Relaxed structures: Cmce Ba2PdF6(111) on P42/m La2Pd2O5(100)

1 cell of Ba2PdF6(111) on 2 of La2Pd2O5(100), with [1-10] along [01-1]; the film is strained by +3.2% and −5.0% in the plane and +1.1% along its normal. The learned potential PET-MAD placed the film on the substrate, for up to three pairs of terminations. DFT then relaxed up to 6 Å on each side of the interface, with the rest of the substrate held and the rest of the film rigid, and the same atoms of each slab alone.

The interface (20 Ba, 60 F, 32 La, 80 O and 42 Pd atoms), relaxed in r2SCAN+rVV10:
234
Lattice="5.6108 6.6778 0 -5.6108 6.6778 0 0 0 64" pbc="T T F"
O -1.528 7.086 7.131
O 4.082 7.086 7.131
La -0.161 1.923 7.836
La -0.161 8.601 7.836
O -1.371 3.913 8.405
O 1.417 3.99 8.355
O -1.371 10.591 8.405
O 1.417 10.667 8.355
La -2.632 5.958 8.662
La 2.979 5.958 8.662
Pd -2.849 9.38 9.122
Pd 2.761 9.38 9.122
Pd 0.048 4.626 9.689
O -4.231 7.989 9.651
O 1.38 7.989 9.651
Pd 0.048 11.304 9.689
O -1.47 8.027 9.778
O 4.141 8.027 9.778
O -1.426 5.35 10.922
O 4.185 5.35 10.922
Pd -0.002 2.057 11
O -4.14 5.348 10.959
O 1.47 5.348 10.959
Pd -0.002 8.735 11
Pd -2.786 3.996 11.613
Pd 2.825 3.996 11.613
La -2.814 7.385 11.907
La 2.797 7.385 11.907
O 1.382 2.719 12.332
O 1.382 9.397 12.332
O -1.349 2.724 12.351
O -1.349 9.402 12.351
La 0 4.918 12.954
La 0 11.596 12.954
O -4.208 6.678 13.668
O -1.403 6.678 13.668
O 1.403 6.678 13.668
O 4.208 6.678 13.668
La 0 1.76 14.38
La 0 8.438 14.38
O -1.36 3.973 15.006
O 1.36 3.973 15.006
O -1.36 10.651 15.006
O 1.36 10.651 15.006
La -2.805 5.965 15.427
La 2.805 5.965 15.427
Pd -2.805 9.383 15.732
Pd 2.805 9.383 15.732
Pd 0 4.614 16.372
O -4.165 8.017 16.372
O -1.445 8.017 16.372
O 1.445 8.017 16.372
O 4.165 8.017 16.372
Pd 0 11.291 16.372
Pd 0 2.064 17.64
O -4.165 5.339 17.64
O -1.445 5.339 17.64
O 1.445 5.339 17.64
O 4.165 5.339 17.64
Pd 0 8.742 17.64
Pd -2.805 3.973 18.281
Pd 2.805 3.973 18.281
La -2.805 7.391 18.585
La 2.805 7.391 18.585
O -1.36 2.705 19.007
O 1.36 2.705 19.007
O -1.36 9.383 19.007
O 1.36 9.383 19.007
La 0 4.918 19.632
La 0 11.596 19.632
O -4.208 6.678 20.345
O -1.403 6.678 20.345
O 1.403 6.678 20.345
O 4.208 6.678 20.345
La 0 1.76 21.058
La 0 8.438 21.058
O -1.36 3.973 21.684
O 1.36 3.973 21.684
O -1.36 10.651 21.684
O 1.36 10.651 21.684
La -2.805 5.965 22.105
La 2.805 5.965 22.105
Pd -2.805 9.383 22.41
Pd 2.805 9.383 22.41
Pd 0 4.614 23.05
O -4.165 8.017 23.05
O -1.445 8.017 23.05
O 1.445 8.017 23.05
O 4.165 8.017 23.05
Pd 0 11.291 23.05
Pd 0 2.064 24.318
O -4.165 5.339 24.318
O -1.445 5.339 24.318
O 1.445 5.339 24.318
O 4.165 5.339 24.318
Pd 0 8.742 24.318
Pd -2.805 3.973 24.959
Pd 2.805 3.973 24.959
La -2.805 7.391 25.263
La 2.805 7.391 25.263
O -1.36 2.705 25.684
O 1.36 2.705 25.684
O -1.36 9.383 25.684
O 1.36 9.383 25.684
La 0 4.918 26.31
La 0 11.596 26.31
O -4.208 6.678 27.023
O -1.403 6.678 27.023
O 1.403 6.678 27.023
O 4.208 6.678 27.023
La 0 1.76 27.736
La 0 8.438 27.736
O -1.39 10.64 28.337
O 1.353 10.631 28.332
O -1.368 3.959 28.362
O 1.344 3.973 28.364
La -2.802 5.953 28.769
La 2.81 5.987 28.806
Pd -2.825 9.382 29.086
Pd 2.795 9.366 29.09
Pd -0.008 4.626 29.718
O -1.47 8.015 29.717
O 4.146 8.007 29.742
Pd -0.014 11.28 29.675
O -4.175 8.024 29.774
O 1.432 8.017 29.76
O -4.161 5.323 30.903
Pd -0.053 2.054 31.022
O 4.184 5.331 30.995
O -1.433 5.38 31.022
O 1.436 5.352 30.971
Pd -0.043 8.761 30.989
Pd -2.798 3.969 31.579
Pd 2.794 3.985 31.612
La -2.899 7.44 31.902
La 2.588 7.379 32.078
O -1.428 9.388 32.335
O 1.357 9.447 32.296
O -1.438 2.641 32.353
O 1.325 2.759 32.39
La 0.088 11.485 32.836
La -0.016 4.782 32.907
O -4.18 6.521 33.469
O 1.006 6.644 33.56
F 4.096 6.398 33.786
Ba 0.149 1.607 34.72
F -1.657 4.108 34.808
F 0.863 4.325 35.341
F 3.511 8.241 35.853
Ba 1.469 6.843 36.01
Pd -0.768 4.514 36.505
F -4.211 6.657 36.544
F -1.26 7.19 36.813
Pd -2.983 8.117 37.114
F 0.94 2.42 37.479
F -2.358 4.389 37.671
F 3.655 5.85 37.701
F -1.827 9.6 37.699
F 1.267 8.8 37.864
F 0.28 5.219 38.078
Ba 0.666 11.368 38.133
Ba 3.93 8.351 38.331
F -5.328 6.945 39.42
Ba 2.354 4.362 39.535
Ba -0.472 7.705 39.547
F 2.047 6.943 39.986
F -0.718 10.344 40.038
F -3 8.468 40.059
F -1.706 2.377 40.685
F -3.614 4.411 40.683
Pd -1.671 4.3 41.061
Pd -4.474 7.641 41.062
F 0.271 4.193 41.443
F -1.635 6.224 41.441
F 3.044 4.926 42.137
F 5.335 6.751 42.105
F 0.228 8.312 42.096
Ba 2.787 7.525 42.504
Ba -0.017 10.862 42.492
F -3.61 8.19 42.75
F 2.224 9.826 43.628
Ba 1.434 3.809 43.877
Ba -1.377 7.15 43.889
F 1.174 6.407 44.242
F -1.112 4.586 44.276
F -1.621 9.7 44.284
F 3.949 7.139 44.938
F 0.245 11.783 44.94
Pd 0.281 0.35 45.317
Pd -2.522 3.692 45.318
F 0.317 2.275 45.697
F -3.388 6.921 45.699
F 2.179 4.362 46.352
F -0.615 7.655 46.392
F 1.676 9.48 46.36
Ba 1.934 6.913 46.748
Ba -0.872 10.253 46.76
F -1.658 4.24 47.006
F 4.175 5.876 47.883
Ba 0.575 3.2 48.145
Ba -2.225 6.537 48.132
F 0.331 5.751 48.54
F -4.771 7.314 48.532
F -2.485 9.135 48.498
F 2.197 7.834 49.196
F 0.29 9.868 49.194
Pd 5.04 6.42 49.573
Pd 2.232 9.756 49.573
F -1.436 2.972 49.954
F -3.342 5.003 49.953
F 3.603 5.558 50.617
F -1.432 7.105 50.638
F 1.279 3.757 50.69
Ba 1.09 6.351 51.072
Ba -1.803 9.654 51.123
F -5.315 6.892 51.273
F 1.972 9.076 51.841
Ba -0.377 2.497 52.379
Ba -3.052 5.994 52.42
F -3.531 8.456 52.628
F -0.467 5.076 52.893
F -0.073 7.909 53.126
F -1.453 10.59 53.494
F 2.315 6.015 53.591
Pd 1.471 9.029 53.701
Pd 4.277 5.804 53.92
F -2.58 3.572 54.016
F 0.61 12.211 54.304
F 4.435 7.709 54.374
F -2.336 6.435 54.9
Ba 0.149 6.269 55.14
F 1.043 8.868 55.682
Ba -3.428 4.61 56.154
F -1.099 4.871 56.864

The strained slab of Cmce Ba2PdF6(111) alone (20 Ba, 60 F and 10 Pd atoms), relaxed in r2SCAN+rVV10:
90
Lattice="5.6108 6.6778 0 -5.6108 6.6778 0 0 0 38.4" pbc="T T F"
F 1.632 9.194 7.692
Ba -1.63 2.731 8.371
F -0.405 5.067 8.908
Ba 0.379 7.806 9.414
F 2.858 7.622 9.649
F -3.816 6.371 10.146
F -0.082 1.787 10.217
F -2.525 3.823 10.463
Pd -3.74 8.277 10.597
Pd -1.01 5.072 10.832
F -1.777 8.137 10.945
F 1.892 3.486 11.059
F 0.54 6.157 11.428
F 1.023 8.987 11.637
F 4.075 5.613 11.912
Ba 3.597 8.071 12.112
Ba 0.951 11.584 12.152
F -1.755 5.283 12.604
F 0.243 0.509 13.247
Ba 2.353 4.414 13.41
Ba -0.56 7.733 13.462
F -0.745 10.322 13.839
F 1.973 6.96 13.882
F -3.061 8.518 13.913
F -1.728 2.38 14.567
F -3.636 4.414 14.565
Pd -1.693 4.303 14.944
Pd -4.496 7.645 14.944
F 0.249 4.196 15.325
F -1.656 6.227 15.323
F 3.022 4.93 16.019
F 5.313 6.755 15.987
F 0.206 8.315 15.978
Ba 2.765 7.529 16.386
Ba -0.039 10.865 16.374
F -3.632 8.193 16.632
F 2.202 9.829 17.51
Ba 1.412 3.812 17.759
Ba -1.399 7.153 17.771
F 1.152 6.41 18.124
F -1.134 4.589 18.158
F -1.643 9.704 18.166
F 3.927 7.143 18.821
F 0.223 11.787 18.823
Pd 0.258 0.353 19.199
Pd -2.544 3.695 19.2
F 0.295 2.278 19.579
F -3.41 6.925 19.581
F 2.157 4.365 20.234
F 1.654 9.483 20.243
F -0.637 7.658 20.275
Ba 1.912 6.916 20.63
Ba -0.894 10.257 20.642
F -1.68 4.244 20.888
F 4.153 5.879 21.765
Ba 0.553 3.204 22.027
Ba -2.247 6.54 22.015
F 0.309 5.754 22.422
F -4.793 7.317 22.414
F -2.507 9.139 22.38
F 2.175 7.837 23.078
F 0.268 9.871 23.076
Pd 5.019 6.424 23.456
Pd 2.21 9.759 23.455
F -1.458 2.975 23.837
F -3.364 5.006 23.835
F 3.581 5.561 24.499
F -1.454 7.108 24.52
F 1.257 3.761 24.572
Ba 1.068 6.354 24.954
Ba -1.825 9.657 25.005
F -5.337 6.895 25.155
F 1.95 9.08 25.723
Ba -0.398 2.5 26.262
Ba -3.074 5.998 26.302
F -3.554 8.459 26.51
F -0.489 5.08 26.775
F -0.095 7.913 27.008
F -1.475 10.593 27.376
F 2.293 6.019 27.473
Pd 1.449 9.032 27.583
Pd 4.255 5.808 27.803
F -2.602 3.575 27.898
F 0.589 12.215 28.186
F 4.413 7.713 28.256
F -2.358 6.438 28.782
Ba 0.127 6.272 29.022
F 1.021 8.872 29.564
Ba -3.45 4.613 30.037
F -1.121 4.874 30.746
